Relaxed structures from a DFT study of N on O's site in amorphous Ga2O3

They can include metastable forms and reference structures, such as a clean host or a free molecule. Learned potentials proposed many of the starting structures, and made any amorphous part.

A periodic cell (Ga72NO107, charge +1), relaxed in r2SCAN:
180
Lattice="12.7443 0 0 0 12.7443 0 0 0 12.7443" pbc="T T T"
Ga 7.836 12.008 0.116
O 3.41 11.112 0.224
O 4.239 3.776 0.492
O 0.876 12.351 0.541
O 8.885 10.455 0.637
O 10.721 3.853 0.712
Ga 1.651 10.675 0.651
O 6.213 11.267 0.701
O 0.702 2.439 0.81
Ga 8.194 7.019 0.83
Ga 11.76 12.257 0.794
O 1.604 5.237 0.874
O 7.765 5.271 0.909
O 5.154 6.301 0.872
Ga 8.693 3.639 1.033
Ga 5.949 4.529 1.047
O 9.969 7.331 0.994
Ga 5.992 9.476 1.119
Ga 1.952 1.172 1.2
O 6.843 2.926 1.318
O 0.049 7.622 1.254
O 8.18 0.479 1.423
Ga 11.839 2.659 1.537
O 11.512 10.593 1.64
Ga 4.542 11.806 1.566
O 11.045 0.94 1.705
Ga 2.856 4.1 1.667
O 7.094 8.208 1.821
Ga 1.565 6.78 2.035
O 3.158 7.752 1.981
O 5.112 0.657 2.174
Ga 11.25 7.22 2.22
Ga 6.785 1.426 2.32
O 1.517 9.967 2.35
Ga 9.716 10.254 2.328
O 4.731 10.151 2.44
O 2.728 2.505 2.478
O 9.074 2.847 2.636
O 2.692 12.742 2.613
Ga 4.594 6.524 2.677
Ga 9.38 0.851 2.835
O 5.64 4.945 2.948
O 3.022 5.428 3.015
Ga 3.165 9.319 2.962
O 11.914 3.411 3.246
O 10.741 8.775 3.213
Ga 12.548 10.122 3.165
Ga 3.961 1.491 3.395
O 12.065 6.062 3.417
O 8.141 9.978 3.543
O 9.932 11.825 3.506
O 0.012 11.885 3.676
O 7.657 0.815 3.836
N 0.657 6.66 3.787
Ga 7.059 8.459 3.752
Ga 10.189 3.329 3.948
O 5.352 7.728 3.909
O 5.549 2.236 4.19
O 8.434 7.198 4.17
Ga 1.641 12.697 4.201
O 10.309 1.519 4.428
Ga 5.664 4.044 4.528
Ga 11.54 0.182 4.596
Ga 0.246 2.955 4.635
Ga 2.112 5.568 4.732
O 3.046 9.14 4.724
Ga 9.881 8.206 4.832
O 0.384 1.188 4.932
O 12.699 9.465 4.935
Ga 8.839 11.162 4.878
O 3.04 1.312 5.024
O 1.826 3.754 4.974
O 9.505 4.467 5.195
Ga 6.681 0.919 5.378
Ga 0.038 7.484 5.418
O 2.463 11.614 5.413
Ga 8.232 5.841 5.492
O 3.257 6.741 5.62
Ga 4.516 8.24 5.625
O 9.9 9.845 5.624
O 6.709 4.945 5.737
O 4.301 4.229 5.806
O 11.005 7.127 5.848
O 6.334 9.334 5.778
O 5.303 12.366 5.781
O 7.821 12.093 6.036
O 12.012 3.634 6.075
Ga 1.921 9.938 6.085
Ga 3.076 2.894 6.176
O 10.997 12.112 6.194
Ga 3.61 0.044 6.416
Ga 11.624 10.303 6.394
O 1.009 5.854 6.482
Ga 6.399 11.034 6.573
O 6.928 2.016 6.849
Ga 10.31 3.751 6.761
O 8.509 7.205 6.768
O 1.012 8.28 6.823
O 5.59 7.183 6.856
Ga 5.125 5.394 7.076
O 3.412 9.228 7.167
O 0.524 10.83 7.184
O 4.017 1.708 7.315
O 9.822 2.098 7.275
Ga 0.494 4.319 7.296
Ga 2.424 6.99 7.301
Ga 7.059 8.271 7.336
Ga 10.748 0.493 7.639
O 2.017 3.352 7.699
Ga 10.198 6.995 7.699
O 11.158 9.037 7.746
O 9.641 5.059 7.845
O 8.089 9.949 7.879
O 2.823 12.021 8.003
Ga 8.16 1.513 8.172
Ga 5.478 2.311 8.221
O 3.579 5.774 8.163
O 5.607 10.854 8.243
O 12.453 0.823 8.295
O 5.74 4.165 8.403
Ga 0.944 12.115 8.424
Ga 0.014 8.185 8.451
Ga 3.802 10.479 8.477
O 11.862 6.558 8.563
O 9.271 0.133 8.719
O 12.223 3.858 8.753
Ga 9.755 9.759 8.881
O 6.412 0.941 9.076
O 1.842 7.367 9.107
O 6.617 8.317 9.247
O 9.504 7.821 9.271
Ga 8.857 4.471 9.415
O 10.952 11.194 9.398
O 8.122 2.806 9.544
Ga 2.6 3.13 9.455
Ga 7.007 10.152 9.476
Ga 12.482 2.2 9.702
O 0.404 9.339 9.778
O 7.552 5.654 9.897
Ga 3.1 6.166 9.939
O 4.235 2.581 10.021
Ga 11.83 5.331 9.982
O 1.51 1.776 10.064
O 3.494 9.635 10.099
Ga 5.931 4.78 10.153
Ga 7.941 7.41 10.153
O 0.992 11.877 10.297
Ga 5.602 0.036 10.402
O 8.692 10.159 10.443
O 2.209 4.633 10.526
O 3.865 12.204 10.502
Ga 10.022 12.682 10.496
O 10.945 1.702 10.597
O 10.175 4.817 10.619
Ga 1.973 8.708 10.569
O 4.839 6.149 10.686
Ga 12.192 10.684 10.734
O 6.129 11.043 10.842
Ga 2.296 0.331 10.985
O 12.466 3.781 11.227
O 8.356 0.195 11.343
Ga 7.475 2.1 11.27
O 12.706 6.429 11.337
O 6.205 3.64 11.536
Ga 4.421 10.501 11.468
O 2.714 7.273 11.556
O 11.146 9.136 11.596
Ga 10.621 3.283 11.666
O 11.18 11.904 11.837
O 5.934 1.126 11.87
Ga 4.58 2.474 11.921
Ga 0.976 4.918 11.936
O 8.12 7.909 11.923
Ga 9.366 9.337 11.967
O 1.038 9.474 12.144
O 8.868 2.826 12.154
Ga 4.441 7.191 12.207
Ga 12.44 8.039 12.253
O 3.057 1.281 12.421
O 5.075 8.917 12.364

A periodic cell (Ga72NO107, charge +1), relaxed in HSE06:
180
Lattice="12.7443 0 0 0 12.7443 0 0 0 12.7443" pbc="T T T"
Ga 7.875 11.997 0.119
O 3.444 11.114 0.23
O 4.254 3.795 0.465
O 0.887 12.337 0.548
O 8.919 10.443 0.641
O 10.694 3.806 0.712
Ga 1.681 10.678 0.651
O 6.263 11.223 0.686
Ga 8.237 6.971 0.791
Ga 11.774 12.246 0.804
O 0.682 2.42 0.862
O 1.622 5.245 0.861
O 7.75 5.242 0.894
O 5.135 6.303 0.881
Ga 8.67 3.601 1.015
O 10.006 7.226 0.976
Ga 5.941 4.533 1.078
Ga 6.011 9.434 1.09
Ga 1.955 1.177 1.21
O 6.817 2.919 1.324
O 0.061 7.618 1.264
O 8.162 0.466 1.432
Ga 4.628 11.773 1.534
Ga 11.812 2.635 1.557
Ga 2.878 4.116 1.65
O 11.033 0.912 1.718
O 11.529 10.589 1.67
O 7.13 8.171 1.77
Ga 1.57 6.777 2.048
O 3.152 7.759 2.02
O 5.111 0.614 2.202
Ga 11.264 7.2 2.221
Ga 6.771 1.42 2.323
Ga 9.73 10.236 2.34
O 2.775 2.525 2.449
O 1.55 9.992 2.358
O 4.763 10.122 2.41
O 2.65 0.046 2.648
O 9.051 2.824 2.624
Ga 4.58 6.53 2.683
Ga 9.362 0.826 2.839
O 5.623 4.949 2.957
O 3.014 5.433 3.011
Ga 3.19 9.333 2.977
O 10.696 8.733 3.192
Ga 12.589 10.155 3.168
O 11.867 3.401 3.261
Ga 3.941 1.473 3.396
O 12.096 6.062 3.419
O 8.129 9.931 3.542
O 9.895 11.799 3.506
Ga 7.092 8.389 3.675
O 0.001 11.905 3.7
O 7.639 0.823 3.838
N 0.653 6.657 3.793
Ga 10.143 3.306 3.946
O 5.378 7.728 3.895
O 5.527 2.231 4.191
O 8.44 7.162 4.178
Ga 1.617 12.735 4.223
O 10.28 1.501 4.425
Ga 5.649 4.034 4.529
Ga 11.527 0.194 4.612
Ga 0.221 2.986 4.644
Ga 2.11 5.583 4.737
O 3.109 9.209 4.744
Ga 9.879 8.195 4.826
O 0.354 1.22 4.937
O 12.673 9.462 4.912
Ga 8.808 11.121 4.871
O 3.024 1.337 5.037
O 1.807 3.773 4.976
O 9.492 4.452 5.197
Ga 6.664 0.908 5.377
Ga 0.041 7.498 5.414
O 2.433 11.649 5.433
Ga 8.222 5.827 5.507
O 3.243 6.786 5.598
Ga 4.548 8.254 5.623
O 9.899 9.834 5.613
O 6.707 4.918 5.733
O 4.283 4.25 5.795
O 11.011 7.136 5.848
O 6.288 9.341 5.838
O 5.278 12.377 5.787
O 7.788 12.063 6.011
O 12.015 3.663 6.095
Ga 1.95 9.962 6.111
Ga 3.068 2.912 6.177
O 11.003 12.11 6.202
Ga 3.594 0.068 6.423
Ga 11.626 10.301 6.381
O 1.023 5.874 6.493
Ga 6.358 11.044 6.578
Ga 10.312 3.76 6.758
O 5.601 7.165 6.838
O 8.506 7.201 6.766
O 1.008 8.302 6.812
O 6.916 1.977 6.865
Ga 5.121 5.391 7.073
O 3.403 9.24 7.196
O 0.521 10.828 7.188
O 4.018 1.726 7.314
O 9.829 2.103 7.257
Ga 0.504 4.343 7.305
Ga 2.434 7.027 7.29
Ga 7.055 8.275 7.33
Ga 10.75 0.502 7.634
O 2.021 3.369 7.701
Ga 10.206 7.003 7.691
O 11.161 9.052 7.744
O 9.655 5.068 7.843
O 8.09 9.951 7.888
O 2.813 12.032 8.006
O 3.582 5.807 8.148
Ga 8.174 1.53 8.167
Ga 5.471 2.308 8.24
O 12.447 0.824 8.301
O 5.599 10.89 8.261
O 5.724 4.163 8.4
Ga 0.016 8.2 8.447
Ga 0.936 12.119 8.422
Ga 3.799 10.501 8.491
O 11.862 6.575 8.572
O 9.283 0.157 8.721
O 12.247 3.876 8.769
Ga 9.746 9.762 8.876
O 6.429 0.99 9.143
O 1.846 7.387 9.096
O 6.62 8.32 9.236
O 9.508 7.828 9.257
Ga 8.868 4.488 9.412
O 10.931 11.192 9.42
O 8.149 2.824 9.521
Ga 2.59 3.134 9.457
Ga 7.002 10.153 9.471
Ga 12.48 2.212 9.7
O 0.39 9.329 9.801
O 7.558 5.663 9.889
Ga 3.101 6.173 9.921
O 4.215 2.569 10.018
Ga 11.834 5.345 9.991
O 1.5 1.783 10.061
Ga 5.943 4.783 10.14
Ga 7.95 7.42 10.136
O 3.48 9.648 10.103
O 0.987 11.882 10.293
Ga 5.591 0.033 10.415
O 8.679 10.136 10.445
O 2.207 4.646 10.511
O 3.856 12.206 10.504
Ga 10.035 12.693 10.5
O 10.954 1.71 10.6
O 10.182 4.819 10.617
Ga 1.972 8.706 10.567
O 4.84 6.136 10.677
Ga 12.186 10.691 10.734
O 6.114 11.039 10.833
Ga 2.292 0.342 10.979
Ga 7.463 2.09 11.227
O 12.465 3.799 11.242
O 8.371 0.18 11.346
O 12.714 6.444 11.338
O 6.206 3.608 11.483
O 2.728 7.27 11.534
Ga 4.42 10.49 11.462
O 11.161 9.148 11.627
Ga 10.614 3.284 11.663
O 11.196 11.915 11.844
O 5.929 1.117 11.881
Ga 4.587 2.473 11.91
Ga 0.983 4.937 11.927
O 8.159 7.889 11.908
Ga 9.377 9.335 11.958
O 8.85 2.816 12.127
Ga 4.447 7.171 12.193
O 1.071 9.46 12.159
Ga 12.457 8.047 12.266
O 5.078 8.898 12.347
O 3.041 1.293 12.416

A periodic cell (Ga72NO107, net moment 1 μB), relaxed in r2SCAN:
180
Lattice="12.7443 0 0 0 12.7443 0 0 0 12.7443" pbc="T T T"
O 3.401 11.139 0.208
Ga 7.864 12.081 0.234
O 4.277 3.76 0.527
O 0.899 12.378 0.525
O 8.884 10.52 0.633
Ga 1.65 10.683 0.645
O 10.81 3.959 0.665
O 9.738 7.749 0.704
O 6.2 11.329 0.742
O 0.806 2.517 0.844
Ga 7.99 7.107 0.77
Ga 11.773 12.341 0.781
O 1.623 5.229 0.899
O 7.792 5.32 0.888
O 5.192 6.315 0.885
Ga 8.739 3.693 1.055
Ga 5.984 4.53 1.079
Ga 5.96 9.541 1.134
Ga 1.994 1.165 1.19
O 12.645 7.497 1.231
O 6.934 2.954 1.392
O 8.305 0.526 1.565
Ga 11.923 2.789 1.552
O 11.507 10.698 1.633
Ga 4.476 11.835 1.619
O 11.127 1.074 1.66
Ga 2.852 4.047 1.679
O 7.025 8.279 1.88
Ga 1.455 6.738 2.044
Ga 10.957 7.34 1.968
O 3.084 7.653 2.003
O 5.236 0.61 2.275
O 1.475 9.888 2.301
Ga 9.688 10.41 2.33
Ga 6.889 1.449 2.413
O 4.658 10.148 2.444
O 2.803 2.436 2.477
O 2.764 12.67 2.562
O 9.332 3.115 2.683
Ga 4.596 6.505 2.697
Ga 3.124 9.248 2.95
Ga 9.581 1.146 2.984
O 5.753 4.994 2.971
O 3.146 5.272 3.073
O 10.707 8.858 3.097
Ga 12.517 10.092 3.143
O 12.106 3.722 3.181
O 10.534 6.148 3.199
Ga 4.054 1.483 3.41
Ga 10.361 4.386 3.536
O 8.105 10.12 3.525
O 9.997 11.921 3.566
O 0.103 11.822 3.704
N 0.898 6.602 3.89
O 5.279 7.774 3.92
Ga 6.987 8.614 3.853
O 7.87 1.121 3.958
O 5.603 2.25 4.207
Ga 1.728 12.655 4.21
O 8.278 7.316 4.281
O 10.769 1.66 4.372
Ga 5.631 4.054 4.527
Ga 11.617 0.087 4.646
Ga 12.714 2.777 4.64
Ga 9.944 8.072 4.67
O 2.92 8.998 4.7
Ga 2.22 5.396 4.761
O 12.672 9.363 4.898
Ga 8.938 11.149 4.913
O 3.11 1.238 4.989
O 1.655 3.635 5.045
O 0.5 1.087 5.058
O 9.365 4.53 5.119
Ga 6.772 0.954 5.417
Ga 0.046 7.363 5.432
O 2.574 11.534 5.38
Ga 8.127 5.885 5.511
Ga 4.44 8.191 5.646
O 9.916 9.716 5.55
O 3.286 6.639 5.701
O 6.389 9.35 5.749
O 4.204 4.187 5.762
O 6.61 4.961 5.78
O 11.001 7.071 5.846
O 5.39 12.379 5.783
O 7.89 12.112 6.035
O 11.892 3.638 6.06
Ga 1.914 9.895 6.065
Ga 2.996 2.814 6.151
O 10.948 12.012 6.21
Ga 11.606 10.194 6.361
Ga 3.675 12.741 6.405
Ga 10.127 3.623 6.547
O 0.977 5.79 6.514
Ga 6.479 11.04 6.584
O 1.011 8.225 6.828
O 6.925 2.039 6.897
O 8.451 7.108 6.884
O 5.559 7.201 6.868
Ga 5.074 5.385 7.055
O 3.441 9.249 7.117
O 0.522 10.801 7.121
O 9.758 1.992 7.227
Ga 0.451 4.208 7.228
O 4.009 1.675 7.296
Ga 2.36 6.869 7.327
Ga 7.052 8.269 7.33
Ga 10.709 0.406 7.655
O 2 3.297 7.706
Ga 10.175 6.901 7.697
O 9.675 4.937 7.792
O 11.157 9.002 7.76
O 8.117 9.949 7.892
O 2.829 11.993 7.983
Ga 8.139 1.488 8.219
Ga 5.447 2.298 8.232
O 3.558 5.697 8.198
O 5.643 10.843 8.231
O 12.428 0.767 8.283
O 5.718 4.152 8.396
Ga 3.84 10.466 8.449
Ga 0.946 12.07 8.391
Ga 0.002 8.155 8.455
O 11.851 6.531 8.568
O 9.245 0.107 8.777
O 12.294 3.814 8.775
Ga 9.77 9.705 8.922
O 6.395 0.923 9.081
O 1.852 7.332 9.122
O 6.601 8.322 9.216
O 9.509 7.765 9.292
Ga 8.893 4.439 9.375
O 10.952 11.18 9.383
Ga 2.583 3.122 9.458
Ga 7.043 10.135 9.506
O 8.135 2.785 9.584
Ga 12.482 2.151 9.677
O 0.415 9.312 9.781
O 7.576 5.618 9.862
O 4.231 2.578 10.018
Ga 11.87 5.282 9.96
Ga 3.12 6.137 9.971
O 1.51 1.744 10.062
Ga 5.955 4.765 10.139
Ga 7.907 7.387 10.122
O 3.509 9.634 10.075
O 1.011 11.841 10.274
Ga 5.638 0.029 10.444
O 8.725 10.094 10.486
O 3.89 12.206 10.493
Ga 10.011 12.678 10.534
O 10.941 1.702 10.591
O 2.247 4.603 10.581
O 10.201 4.797 10.59
Ga 2.002 8.693 10.552
O 4.874 6.143 10.693
Ga 12.177 10.678 10.717
O 6.136 11.027 10.852
Ga 2.312 0.311 10.971
O 12.494 3.754 11.234
Ga 7.505 2.12 11.319
O 12.733 6.403 11.326
O 8.36 0.222 11.414
Ga 4.413 10.508 11.461
O 6.222 3.648 11.552
O 2.746 7.262 11.552
O 11.171 9.16 11.585
Ga 10.65 3.287 11.662
O 11.219 11.944 11.822
O 5.95 1.146 11.895
Ga 4.59 2.486 11.915
O 7.841 7.962 11.864
Ga 0.983 4.888 11.96
Ga 9.355 9.228 12.069
O 8.909 2.841 12.2
Ga 4.472 7.194 12.212
Ga 12.477 8.038 12.197
O 1.09 9.42 12.163
O 3.082 1.279 12.404
O 5.019 8.943 12.404

A periodic cell (Ga72NO107, net moment 1 μB), relaxed in HSE06:
180
Lattice="12.7443 0 0 0 12.7443 0 0 0 12.7443" pbc="T T T"
O 3.411 11.139 0.213
Ga 7.875 12.074 0.233
O 4.288 3.769 0.51
O 0.901 12.362 0.54
O 8.893 10.514 0.637
Ga 1.661 10.678 0.647
O 10.794 3.916 0.667
O 9.737 7.744 0.712
O 6.21 11.316 0.74
Ga 8 7.092 0.767
Ga 11.779 12.327 0.79
O 0.791 2.49 0.872
O 1.63 5.223 0.889
O 7.778 5.31 0.891
O 5.173 6.315 0.891
Ga 8.719 3.673 1.042
Ga 5.976 4.536 1.106
Ga 5.959 9.531 1.13
Ga 1.997 1.161 1.188
O 12.64 7.479 1.237
O 6.913 2.953 1.395
O 8.292 0.527 1.558
Ga 11.906 2.756 1.56
O 11.51 10.69 1.65
Ga 4.494 11.826 1.615
O 11.116 1.046 1.671
Ga 2.87 4.054 1.668
O 7.024 8.266 1.867
Ga 1.454 6.723 2.044
Ga 10.952 7.328 1.977
O 3.069 7.657 2.026
O 5.228 0.596 2.29
O 1.482 9.898 2.31
Ga 9.693 10.394 2.333
Ga 6.875 1.44 2.4
O 4.656 10.14 2.432
O 2.829 2.443 2.453
O 2.755 12.686 2.575
O 9.304 3.102 2.672
Ga 4.582 6.513 2.696
Ga 9.555 1.133 2.986
O 5.725 4.995 2.978
Ga 3.123 9.252 2.96
O 3.127 5.286 3.062
O 10.698 8.844 3.102
O 12.079 3.696 3.183
O 10.51 6.114 3.167
Ga 12.524 10.097 3.151
Ga 4.043 1.48 3.413
Ga 10.338 4.363 3.521
O 8.103 10.09 3.525
O 9.974 11.904 3.559
O 0.091 11.817 3.727
Ga 6.989 8.589 3.837
O 7.834 1.099 3.946
N 0.893 6.609 3.895
O 5.281 7.774 3.915
O 5.585 2.253 4.216
Ga 1.714 12.662 4.205
O 8.284 7.316 4.298
O 10.714 1.645 4.376
Ga 5.634 4.052 4.532
Ga 11.602 0.105 4.633
Ga 0.005 2.817 4.639
Ga 9.938 8.093 4.684
O 2.957 9.045 4.716
Ga 2.229 5.418 4.763
O 12.661 9.358 4.898
Ga 8.919 11.137 4.899
O 0.484 1.113 5.002
O 3.1 1.258 4.997
O 1.674 3.66 5.044
O 9.374 4.525 5.119
Ga 6.757 0.944 5.414
Ga 0.044 7.382 5.438
O 2.549 11.563 5.396
Ga 8.139 5.877 5.516
Ga 4.454 8.203 5.649
O 9.919 9.733 5.554
O 3.275 6.669 5.695
O 4.206 4.212 5.76
O 6.622 4.954 5.775
O 11.001 7.083 5.843
O 6.373 9.343 5.759
O 5.374 12.378 5.788
O 7.867 12.088 6.018
O 11.913 3.633 6.071
Ga 1.936 9.911 6.088
Ga 3.011 2.833 6.154
O 10.977 12.025 6.21
Ga 3.663 0.014 6.406
Ga 11.614 10.206 6.36
Ga 10.145 3.625 6.538
O 0.98 5.801 6.518
Ga 6.455 11.034 6.577
O 1.013 8.235 6.83
O 6.922 2.009 6.903
O 8.456 7.102 6.885
O 5.567 7.195 6.858
Ga 5.081 5.388 7.056
O 3.447 9.263 7.132
O 0.531 10.795 7.137
O 9.766 2.004 7.224
Ga 0.462 4.222 7.238
O 4.018 1.688 7.291
Ga 2.361 6.882 7.325
Ga 7.058 8.265 7.326
Ga 10.717 0.424 7.642
O 2.009 3.309 7.704
Ga 10.184 6.897 7.693
O 9.695 4.937 7.787
O 11.164 9.018 7.76
O 8.115 9.938 7.898
O 2.831 12.002 7.986
Ga 8.151 1.494 8.214
Ga 5.45 2.295 8.242
O 3.566 5.721 8.19
O 5.645 10.847 8.235
O 12.429 0.766 8.29
O 5.71 4.15 8.394
Ga 0.947 12.073 8.396
Ga 0.002 8.169 8.456
Ga 3.842 10.481 8.46
O 11.856 6.543 8.575
O 9.266 0.126 8.773
O 12.317 3.825 8.786
Ga 9.764 9.7 8.921
O 6.407 0.946 9.113
O 1.862 7.345 9.118
O 6.61 8.312 9.209
O 9.517 7.763 9.28
Ga 8.905 4.443 9.366
O 10.932 11.171 9.406
Ga 2.579 3.126 9.459
Ga 7.041 10.124 9.504
O 8.152 2.792 9.566
Ga 12.483 2.158 9.678
O 7.588 5.619 9.848
O 0.406 9.3 9.806
O 4.218 2.569 10.014
Ga 11.874 5.291 9.965
Ga 3.128 6.143 9.96
O 1.506 1.75 10.058
Ga 5.97 4.769 10.128
Ga 7.921 7.388 10.113
O 3.499 9.65 10.082
O 1.01 11.844 10.274
Ga 5.638 0.026 10.449
O 8.713 10.06 10.488
O 3.891 12.208 10.497
Ga 10.021 12.684 10.534
O 10.951 1.708 10.596
O 2.249 4.614 10.567
O 10.208 4.794 10.582
Ga 2.004 8.691 10.554
O 4.881 6.136 10.688
Ga 12.167 10.678 10.72
O 6.128 11.022 10.842
Ga 2.316 0.319 10.96
O 12.494 3.771 11.242
Ga 7.501 2.115 11.29
O 12.739 6.415 11.327
O 8.37 0.212 11.413
O 6.221 3.626 11.51
O 2.764 7.262 11.538
Ga 4.414 10.506 11.464
O 11.177 9.164 11.61
Ga 10.647 3.288 11.66
O 11.231 11.951 11.826
O 5.952 1.143 11.893
Ga 4.598 2.487 11.904
Ga 0.99 4.904 11.948
O 7.861 7.936 11.86
Ga 9.358 9.218 12.074
O 8.894 2.845 12.18
Ga 4.485 7.188 12.2
Ga 12.484 8.043 12.209
O 1.111 9.401 12.179
O 3.074 1.283 12.396
O 5.024 8.938 12.399

A periodic cell (Ga72NO107, charge -1), relaxed in r2SCAN:
180
Lattice="12.7443 0 0 0 12.7443 0 0 0 12.7443" pbc="T T T"
O 3.407 11.133 0.214
Ga 7.86 12.075 0.226
O 4.296 3.761 0.538
O 0.9 12.347 0.538
O 8.892 10.527 0.64
O 10.798 3.897 0.663
O 9.765 7.824 0.741
Ga 1.662 10.661 0.656
O 0.759 2.454 0.792
O 7.794 5.314 0.827
Ga 8.054 7.098 0.8
O 6.203 11.317 0.757
Ga 11.776 12.294 0.795
O 1.632 5.239 0.932
O 5.186 6.31 0.899
Ga 8.739 3.687 1.04
Ga 5.998 4.549 1.097
Ga 1.985 1.162 1.182
O 12.62 7.506 1.249
Ga 5.969 9.527 1.15
O 6.917 2.956 1.37
O 8.276 0.539 1.536
Ga 11.9 2.718 1.542
O 11.515 10.637 1.639
Ga 4.477 11.825 1.63
O 11.108 1.011 1.675
Ga 2.887 4.09 1.703
O 7.035 8.259 1.888
Ga 10.958 7.289 2.025
O 3.091 7.639 2.001
Ga 1.405 6.756 2.143
O 5.202 0.631 2.247
O 1.497 9.895 2.326
Ga 9.691 10.352 2.335
Ga 6.86 1.458 2.397
O 4.66 10.137 2.45
O 2.766 2.454 2.459
O 2.759 12.684 2.567
O 9.273 3.044 2.664
Ga 4.603 6.508 2.713
O 10.193 5.972 2.891
Ga 9.532 1.098 2.97
O 5.819 5.026 2.983
Ga 3.133 9.21 2.97
O 3.22 5.251 3.122
O 12.07 3.648 3.166
O 10.693 8.807 3.154
Ga 12.537 10.111 3.157
Ga 4.033 1.514 3.395
Ga 10.33 4.302 3.502
O 8.093 10.101 3.536
O 9.981 11.882 3.533
O 0.087 11.862 3.676
O 7.801 1.012 3.935
N 0.798 6.546 3.87
O 5.285 7.774 3.94
Ga 6.98 8.601 3.86
O 5.601 2.272 4.172
Ga 1.717 12.674 4.195
O 8.289 7.347 4.321
O 10.622 1.627 4.399
Ga 5.666 4.076 4.534
Ga 11.611 0.151 4.619
Ga 0.115 2.89 4.623
Ga 2.138 5.521 4.718
O 2.986 9.051 4.735
Ga 9.904 8.163 4.76
O 12.667 9.426 4.911
Ga 8.904 11.187 4.889
O 0.491 1.153 4.97
O 3.115 1.263 4.992
O 1.75 3.695 5.034
O 9.41 4.521 5.117
Ga 0.062 7.394 5.326
Ga 6.744 0.943 5.418
O 2.523 11.571 5.406
Ga 8.181 5.886 5.51
O 9.895 9.796 5.602
O 3.332 6.623 5.731
Ga 4.455 8.194 5.68
O 4.307 4.154 5.825
O 6.663 4.977 5.783
O 11.002 7.098 5.819
O 6.389 9.351 5.779
O 5.373 12.366 5.793
O 11.952 3.607 6.069
Ga 1.928 9.896 6.089
O 7.881 12.117 6.059
Ga 3.041 2.85 6.162
O 11.011 12.056 6.205
Ga 3.659 0.011 6.408
Ga 11.62 10.237 6.375
Ga 10.18 3.617 6.53
O 0.991 5.784 6.556
Ga 6.474 11.038 6.607
O 1.025 8.22 6.793
O 6.929 2.029 6.893
O 8.483 7.119 6.893
O 5.58 7.204 6.903
Ga 5.095 5.39 7.068
O 3.454 9.279 7.15
O 9.784 2.012 7.247
O 0.537 10.79 7.167
O 4.027 1.674 7.303
Ga 0.472 4.216 7.261
Ga 2.366 6.843 7.328
Ga 7.073 8.266 7.35
Ga 10.734 0.428 7.651
O 2.012 3.279 7.715
Ga 10.21 6.908 7.692
O 9.711 4.939 7.775
O 11.168 9.007 7.752
O 8.125 9.946 7.912
O 2.837 12.016 8.003
Ga 8.157 1.489 8.207
Ga 5.459 2.305 8.239
O 3.573 5.68 8.221
O 12.449 0.776 8.297
O 5.656 10.863 8.265
O 5.746 4.152 8.409
Ga 0.029 8.164 8.422
Ga 0.957 12.076 8.412
Ga 3.846 10.492 8.48
O 11.869 6.543 8.583
O 9.265 0.107 8.766
O 12.301 3.815 8.792
Ga 9.786 9.699 8.93
O 6.416 0.938 9.1
O 1.867 7.334 9.117
O 6.621 8.319 9.24
O 9.53 7.766 9.296
Ga 8.916 4.441 9.353
O 10.966 11.177 9.389
Ga 2.594 3.126 9.471
Ga 7.059 10.132 9.527
O 8.161 2.787 9.565
Ga 12.497 2.156 9.695
O 0.432 9.316 9.765
O 7.599 5.62 9.851
O 4.234 2.561 10.024
Ga 11.887 5.292 9.978
Ga 3.131 6.134 9.981
O 1.521 1.748 10.08
Ga 5.977 4.777 10.143
Ga 7.935 7.385 10.138
O 3.514 9.636 10.095
O 1.023 11.843 10.292
Ga 5.648 0.023 10.445
O 8.742 10.096 10.498
O 3.902 12.197 10.495
Ga 10.022 12.66 10.53
O 10.955 1.689 10.597
O 2.252 4.603 10.6
O 10.211 4.795 10.585
Ga 2.002 8.687 10.552
O 4.887 6.141 10.711
Ga 12.192 10.664 10.721
O 6.15 11.024 10.873
Ga 2.328 0.31 10.978
O 12.5 3.766 11.244
Ga 7.507 2.111 11.293
O 0 6.404 11.347
O 8.367 0.207 11.4
O 6.226 3.627 11.524
Ga 4.427 10.499 11.479
O 2.755 7.263 11.551
O 11.181 9.151 11.564
Ga 10.649 3.275 11.653
O 11.225 11.923 11.829
O 5.96 1.134 11.899
Ga 4.607 2.486 11.924
O 7.875 7.947 11.88
Ga 0.991 4.887 11.997
Ga 9.373 9.229 12.084
O 8.901 2.837 12.178
Ga 4.47 7.189 12.231
Ga 12.465 8.033 12.226
O 1.087 9.414 12.165
O 3.095 1.271 12.411
O 5.035 8.935 12.413
